Relaxed structures: Fm-3m LiF(100) on I4/mmm Ba2SnO4(001)

2 cells of LiF(100) on 1 of Ba2SnO4(001), with [010] along [010]; the film is strained by +4.5% and +4.5% in the plane and −2.5% along its normal. The learned potential PET-MAD placed the film on the substrate, for up to three pairs of terminations. DFT then relaxed up to 6 Å on each side of the interface, with the rest of the substrate held and the rest of the film rigid, and the same atoms of each slab alone.

The interface (6 Ba, 18 F, 18 Li, 12 O and 3 Sn atoms), relaxed in r2SCAN+rVV10:
57
Lattice="4.1438 0 0 0 4.1438 0 0 0 50.4" pbc="T T F"
O 4.139 0.004 7.511
Ba 2.072 2.072 7.609
O 2.069 0.001 9.553
Sn 4.14 0.001 9.55
O 4.142 2.074 9.553
Ba 2.067 2.071 11.495
O 4.143 0.005 11.619
O 2.072 2.072 14.116
Ba 0 0 14.24
O 2.072 0 16.187
O 0 2.072 16.187
Sn 2.072 2.072 16.187
Ba 0 0 18.133
O 2.072 2.072 18.258
O 0.006 4.142 20.756
Ba 2.075 2.07 20.876
O 0.005 2.07 22.823
Sn 0.004 4.143 22.824
O 2.077 4.142 22.823
Ba 2.062 2.076 24.759
O 0.016 4.138 24.862
Li 0.035 4.129 26.813
F 0.032 2.058 27.229
F 2.119 4.143 27.23
Li 2.187 2.012 27.592
Li 0.067 2.055 29.283
F 2.121 2.058 29.342
F 0.05 4.129 29.284
Li 2.116 4.116 29.282
F 0.052 2.056 31.237
Li 0.049 4.127 31.222
F 2.123 4.127 31.237
Li 2.125 2.056 31.265
Li 0.052 2.055 33.18
F 2.124 2.055 33.18
F 0.052 4.127 33.18
Li 2.124 4.127 33.18
F 0.052 2.055 35.113
Li 2.124 2.055 35.113
Li 0.052 4.127 35.113
F 2.124 4.127 35.113
Li 0.052 2.055 37.047
F 2.124 2.055 37.047
F 0.052 4.127 37.047
Li 2.124 4.127 37.047
F 0.052 2.055 38.981
Li 2.124 2.055 38.981
Li 0.052 4.127 38.981
F 2.124 4.127 38.981
Li 0.064 2.062 40.931
F 2.122 2.053 40.919
F 0.05 4.125 40.919
Li 2.136 4.134 40.931
Li 2.127 2.056 42.822
Li 0.055 4.128 42.822
F 0.054 2.055 42.898
F 2.126 4.127 42.898

The strained slab of Fm-3m LiF(100) alone (18 F and 18 Li atoms), relaxed in r2SCAN+rVV10:
36
Lattice="4.1438 0 0 0 4.1438 0 0 0 28.8" pbc="T T F"
F 0.056 2.054 6.627
F 2.128 4.126 6.627
Li 2.13 2.049 6.687
Li 0.058 4.12 6.686
Li 0.053 2.053 8.579
F 2.129 2.054 8.592
F 0.056 4.125 8.592
Li 2.127 4.122 8.579
F 0.056 2.054 10.528
Li 2.127 2.054 10.529
Li 0.051 4.128 10.529
F 2.129 4.126 10.528
Li 0.054 2.056 12.469
F 2.126 2.056 12.469
F 0.054 4.128 12.469
Li 2.126 4.128 12.469
F 0.054 2.056 14.403
Li 2.126 2.056 14.403
Li 0.054 4.128 14.403
F 2.126 4.128 14.403
Li 0.054 2.056 16.337
F 2.126 2.056 16.337
F 0.054 4.128 16.337
Li 2.126 4.128 16.337
F 0.054 2.056 18.271
Li 2.126 2.056 18.271
Li 0.054 4.128 18.271
F 2.126 4.128 18.271
Li 0.067 2.062 20.22
F 2.125 2.053 20.208
F 0.053 4.125 20.208
Li 2.138 4.134 20.22
Li 2.129 2.056 22.111
Li 0.057 4.128 22.111
F 0.056 2.055 22.188
F 2.128 4.127 22.188
